Relaxed surfaces of LiHf2Ti4C3S6 (C2/m)

Miller indices refer to the conventional cell with roughly a = 5.6 Å, b = 9.8 Å, c = 8.8 Å, beta = 90.0°. A slab's termination, or an adsorbate's site, needn't be the most stable one. Unless it was free, the lattice is the bulk crystal's, which may come from another functional.

A (001) slab (12 C, 8 Hf, 4 Li, 24 S and 16 Ti atoms), relaxed in r2SCAN:
64
Lattice="5.713 0 0 -0.0269 9.9106 0 0 0 32.9923" pbc="T T F"
Li 5.671 0.073 7.944
S 1.04 1.683 9.224
S 3.759 3.392 9.243
S 0.898 4.886 9.238
S 3.879 6.614 9.239
S 0.901 8.304 9.222
S 3.709 9.847 9.222
Hf 4.749 1.665 10.715
Hf 1.893 6.6 10.711
Ti 1.891 0.018 10.814
Ti 1.895 3.347 10.796
Ti 4.747 4.965 10.785
Ti 4.725 8.243 10.802
C 0.007 0.011 11.994
C 2.812 1.623 12.003
C 0.031 3.333 12.009
C 2.836 4.954 12.006
C 5.652 6.599 12.005
C 2.874 8.286 11.999
Ti 0.956 1.653 13.204
Ti 0.938 4.946 13.21
Ti 3.8 6.606 13.209
Ti 3.782 9.909 13.205
Hf 3.8 3.311 13.297
Hf 0.93 8.261 13.294
S 1.95 0.081 14.773
S 4.794 1.585 14.772
S 1.807 3.305 14.775
S 4.793 5.033 14.775
S 1.923 6.548 14.775
S 4.649 8.259 14.771
Li 2.858 4.93 16.5
Li -0.007 9.876 16.493
S 1.071 1.59 18.217
S 3.797 3.309 18.22
S 0.928 4.814 18.22
S 3.915 6.546 18.221
S 0.928 8.257 18.218
S 3.771 9.772 18.217
Hf 4.791 1.584 19.695
Hf 1.921 6.545 19.698
Ti 1.922 3.242 19.788
Ti 4.782 4.896 19.788
Ti 4.765 8.199 19.783
Ti 1.913 9.859 19.783
C 2.847 1.562 20.984
C 0.066 3.272 20.989
C 2.871 4.883 20.998
C 5.691 6.519 20.993
C 2.913 8.206 20.987
C 0.015 9.851 20.987
Ti 0.983 1.548 22.196
Ti 0.987 4.877 22.178
Ti 3.839 6.562 22.191
Ti 3.817 9.84 22.208
Hf 3.842 3.23 22.278
Hf 0.959 8.205 22.281
S 4.832 1.502 23.749
S 1.98 0.009 23.754
S 1.838 3.212 23.768
S 4.855 4.959 23.77
S 1.95 6.501 23.771
S 4.685 8.191 23.754
Li 2.92 4.822 25.048

A (001) slab (6 C, 4 Hf, 2 Li, 12 S and 8 Ti atoms), relaxed in r2SCAN with the first 13 atoms held:
32
Lattice="5.713 0 0 -2.8431 4.9553 0 0 0 31.2658" pbc="T T F"
C 0 0 11.998
C 2.901 1.629 11.998
C -0.031 3.327 11.998
Ti 3.811 0.01 13.202
Ti -1.888 3.31 13.202
Hf 0.956 1.651 13.289
S 4.678 1.655 14.77
S 1.951 3.369 14.769
S -0.892 4.881 14.77
Li 0.018 0.03 16.496
S 3.797 0.135 18.223
S 0.954 1.647 18.223
S -1.773 3.361 18.223
Li 2.83 4.887 8.024
S 3.734 0.067 9.223
S 0.935 1.614 9.219
S -1.8 3.272 9.223
Hf 1.915 3.307 10.735
Ti 4.762 1.642 10.82
Ti -0.946 4.947 10.82
Hf 1.949 3.365 19.705
Ti 1.939 0.051 19.797
Ti -0.921 1.707 19.797
C 0.039 0.067 20.986
C 2.935 1.686 20.983
C 0.001 3.385 20.983
Ti 3.846 0.071 22.225
Ti -1.853 3.372 22.225
Hf 0.992 1.713 22.31
S 4.711 1.716 23.76
S 1.995 3.445 23.753
S -0.857 4.94 23.76
